Relaxed surfaces of CuGa2AsO6 (C2/c)

Miller indices refer to the conventional cell with roughly a = 8.5 Å, b = 17.5 Å, c = 6.0 Å, beta = 114.9°. A slab's termination, or an adsorbate's site, needn't be the most stable one. Unless it was free, the lattice is the bulk crystal's, which may come from another functional.

A (021) slab (6 As, 6 Cu, 12 Ga and 36 O atoms), relaxed in r2SCAN:
60
Lattice="8.492 0 0 1.6249 10.1074 0 0 0 27.667" pbc="T T F"
O 4.152 1.938 7.886
O 4.105 7.897 8.29
Cu 4.593 3.437 8.74
Ga 4.778 0.821 9.054
O 2.112 5.569 9.145
O 9.059 7.852 9.221
O 6.555 0.58 9.434
O 7.926 5.375 9.405
Ga 3.735 6.381 9.37
O 4.98 5.092 9.488
O 2.646 10.046 9.527
As 3.929 8.953 9.626
As 9.253 6.298 9.846
Ga 9.425 9.48 9.989
O 5.38 9.729 9.991
Cu 6.621 2.094 10.474
Ga 6.484 5.152 10.517
O 3.56 7.711 10.754
O 6.688 3.617 11.469
O 9.418 6.287 11.534
O 6.354 6.567 11.687
O 9.298 9.31 11.806
Ga 9.415 7.72 12.696
Cu 7.769 0.723 12.816
Ga 6.513 3.426 13.283
As 6.55 6.625 13.367
O 4.87 2.672 13.621
O 3.465 5.025 13.599
O 7.802 2.267 13.81
O 7.922 7.5 13.764
O 2.195 2.608 13.903
O 2.315 7.84 13.857
O 5.247 7.435 14.046
O 6.652 5.083 14.068
As 3.567 3.482 14.299
Ga 3.604 6.682 14.384
Cu 2.348 9.385 14.851
Ga 0.702 2.388 14.971
O 0.819 0.798 15.861
O 3.763 3.541 15.98
O 0.699 3.82 16.133
O 3.429 6.491 16.198
O 6.557 2.397 16.913
Ga 3.633 4.956 17.15
Cu 3.496 8.013 17.193
O 4.737 0.378 17.676
Ga 0.692 0.628 17.678
As 0.864 3.81 17.821
As 6.188 1.155 18.041
O 7.471 0.061 18.14
O 5.137 5.015 18.179
O 3.562 9.528 18.233
Ga 6.382 3.726 18.297
O 2.191 4.732 18.262
O 1.058 2.255 18.446
O 8.005 4.538 18.522
Ga 5.339 9.286 18.613
Cu 5.524 6.67 18.927
O 6.012 2.21 19.377
O 5.965 8.169 19.781

A (021) slab (6 As, 6 Cu, 12 Ga and 36 O atoms), relaxed in r2SCAN with the first 23 atoms held:
60
Lattice="8.492 0 0 1.6249 10.1074 0 0 0 27.457" pbc="T T F"
O 6.526 3.579 11.382
O 1.121 6.302 11.592
O 6.375 6.564 11.573
O 9.462 9.287 11.783
Cu 7.837 0.739 12.738
Ga 9.436 7.731 12.739
Ga 6.5 3.434 13.202
As 6.526 6.641 13.257
O 7.837 2.305 13.697
O 3.439 5.003 13.712
O 7.86 7.568 13.671
O 4.925 2.678 13.771
O 5.192 7.43 13.896
O 2.257 2.54 13.996
O 6.678 5.105 13.955
O 2.28 7.803 13.97
As 3.591 3.467 14.409
Ga 3.616 6.674 14.465
Ga 0.681 2.376 14.928
Cu 2.28 9.369 14.929
O 0.655 0.82 15.884
O 3.742 3.543 16.094
O 8.996 3.805 16.075
O 7.084 8.973 7.281
O 4.62 1.893 7.91
O 4.081 7.897 8.115
Ga 5.08 0.209 8.351
Cu 4.946 3.4 8.65
O 2.306 5.482 9.228
Ga 3.887 6.41 9.232
O 9.168 7.742 9.25
O 5.17 5.119 9.286
O 2.676 10.016 9.435
O 6.588 0.502 9.484
O 8.17 5.201 9.524
As 4.015 8.982 9.451
O 5.39 9.883 9.685
As 9.447 6.225 9.904
Ga 9.499 9.42 9.923
Cu 6.506 2.042 10.399
Ga 6.594 5.148 10.425
O 3.765 7.726 10.615
O 3.527 6.522 16.279
Ga 3.489 4.979 17.214
Cu 3.449 8.071 17.234
Ga 0.478 0.625 17.709
O 6.33 2.243 17.762
As 0.696 3.827 17.761
O 4.708 0.25 18.226
Ga 6.25 3.926 18.198
O 1.992 4.782 18.222
O 3.45 9.604 18.219
O 9.026 10.024 18.261
O 0.864 2.305 18.444
O 7.866 4.685 18.407
O 4.877 5.008 18.425
As 6.154 0.897 18.981
Ga 5.099 9.308 18.964
Cu 5.064 6.65 19.284
O 5.267 8.125 20.237

A (11-1) slab (4 As, 4 Cu, 8 Ga and 24 O atoms), relaxed in r2SCAN with the first 16 atoms held:
40
Lattice="7.8965 0 0 -3.1569 9.0739 0 0 0 23.4162" pbc="T T F"
Ga 0.079 3.427 9.609
O 5.135 7.836 9.806
O 4.314 4.967 10.06
O 0.366 5.17 10.127
Cu 0.396 0.499 10.378
O 2.267 7.132 10.409
Ga 4.027 6.677 10.68
O 0.396 2.243 10.952
O 4.344 6.831 12.464
Ga 0.712 2.397 12.736
O 2.473 1.941 13.007
Cu 4.344 8.575 13.039
O 4.374 3.903 13.289
O 0.426 4.107 13.356
O -0.396 1.238 13.611
Ga 4.66 5.647 13.807
O -2.002 8.731 6.965
Cu 1.181 1.292 7.622
O 4.153 3.87 7.557
Ga 2.444 4.234 7.849
O -1.798 5.767 7.969
O 1.945 5.945 7.976
O 1.163 3.069 8.156
Ga -1.699 7.642 8.297
As 5.251 4.535 8.698
O 0.064 7.716 8.978
O 6.226 3.24 9.108
As 1.111 6.505 9.38
As 3.628 2.569 14.036
O -1.486 5.834 14.308
O 4.675 1.358 14.439
As -0.512 4.539 14.719
Ga 6.438 1.432 15.12
O 3.577 6.005 15.261
O 2.795 3.129 15.44
O 6.538 3.307 15.447
Ga 2.295 4.839 15.567
Cu 3.559 7.782 15.794
O 0.586 5.204 15.859
O 6.742 0.343 16.451

A (110) slab (4 As, 4 Cu, 8 Ga and 24 O atoms), relaxed in r2SCAN:
40
Lattice="5.8955 0 0 1.8877 9.4201 0 0 0 28.5344" pbc="T T F"
O 4.011 4.933 7.01
As 4.361 4.982 8.57
O 5.876 4.156 8.995
O 4.638 6.504 9.288
Ga 6.051 2.533 9.604
O 3.185 4.272 9.636
O 4.585 1.61 10.061
O 1.655 1.734 10.109
Ga 3.167 2.705 10.514
Cu 6.505 9.309 10.711
Cu 1.599 0.058 10.888
Ga 4.88 6.744 11.071
O 6.482 7.592 11.347
O 3.537 7.847 11.697
O 4.862 5.208 12.111
O 3.196 3.018 12.324
Ga 1.983 7.271 12.472
O 2.182 5.498 12.935
As 3.57 4.532 12.969
O 7.506 8.25 13.987
O 4.052 4.241 14.547
O 3.481 6.993 15.6
As 2.093 7.959 15.566
Ga 3.68 5.22 16.062
O 0.58 0.053 16.211
O 6.696 7.284 16.423
O 2.127 4.644 16.837
O 5.077 4.899 17.188
Ga 6.679 5.747 17.463
Cu 2.176 3.013 17.647
Cu 5.053 3.182 17.823
Ga 0.609 0.366 18.021
O 2.121 1.337 18.425
O 5.086 1.461 18.473
Ga 3.62 0.538 18.93
O 2.479 8.219 18.898
O 6.92 5.987 19.246
O 5.683 8.335 19.54
As 7.198 7.509 19.965
O 1.652 7.559 21.525

A (041) slab (8 As, 8 Cu, 16 Ga and 48 O atoms), relaxed in r2SCAN with the first 30 atoms held:
80
Lattice="8.492 0 0 -0.9961 13.6316 0 0 0 27.4256" pbc="T T F"
O 5.507 10.526 11.367
O 5.216 3.995 11.506
Ga 5.19 2.21 11.895
O 6.689 12.945 11.912
As 2.28 1.009 12.024
As 6.841 11.265 12.063
Ga 3.931 10.064 12.192
O 1.435 12.961 12.175
O 3.905 8.28 12.581
O 3.614 1.748 12.72
O 0.946 1.544 12.887
Cu 5.216 5.151 12.923
O 6.526 1.871 13.08
Ga 7.862 0.642 13.175
O 6.992 10.78 13.678
O 3.754 11.034 13.747
O 5.216 6.312 14.346
Ga 3.879 7.541 14.251
Cu 6.526 3.032 14.503
O 2.303 6.639 14.538
O -0.364 6.435 14.705
O 6.841 13.535 14.845
Ga 6.815 11.751 15.233
O 0.818 8.853 15.251
As 0.97 7.174 15.402
As 3.905 10.55 15.363
Ga 6.552 5.973 15.531
O 4.057 8.87 15.513
O 6.526 4.188 15.919
O 5.239 11.288 16.059
O 8.204 3.913 7.492
O 0.807 0.903 7.805
O 6.388 1.45 7.831
O 3.843 0.692 8.077
Ga 8.078 2.1 8.19
Cu 1.308 10.362 8.324
O 1.78 8.318 8.376
O 4.484 3.286 8.715
Ga 2.168 0.323 8.775
As 5.013 1.668 8.764
As 7.964 4.572 9.036
O 1.195 12.117 9.122
Ga 2.073 6.714 9.154
O 6.552 5.481 9.259
O 0.759 5.55 9.54
O 3.69 6.021 9.693
Ga 4.97 4.673 9.802
O 7.88 3.087 9.868
Cu 2.272 9.063 9.949
O 5.321 1.195 10.367
O 2.148 1.344 10.378
Ga 1.223 11.668 10.9
Cu 3.804 7.136 11.161
O 2.5 10.387 11.177
O -0.333 10.718 11.194
O 2.587 11.096 16.232
O -0.246 11.428 16.249
Cu 7.938 1.047 16.264
Ga 1.031 10.147 16.525
O 1.102 6.839 17.048
O 6.421 6.988 17.059
Cu -0.018 12.752 17.476
Ga 6.772 3.51 17.624
O 3.861 5.096 17.558
O 8.052 2.162 17.733
O 2.491 2.633 17.886
O 5.19 2.702 18.166
Ga 1.177 1.469 18.272
O 1.059 9.698 18.304
As 3.778 3.611 18.389
O 7.258 4.897 18.71
As 6.729 6.515 18.661
Ga 1.082 7.86 18.65
Cu 0.946 11.453 19.102
O 0.473 13.496 19.05
Ga 3.663 6.083 19.236
O 7.899 7.491 19.349
O 5.353 6.733 19.594
O 2.443 7.28 19.621
O 3.538 4.27 19.934
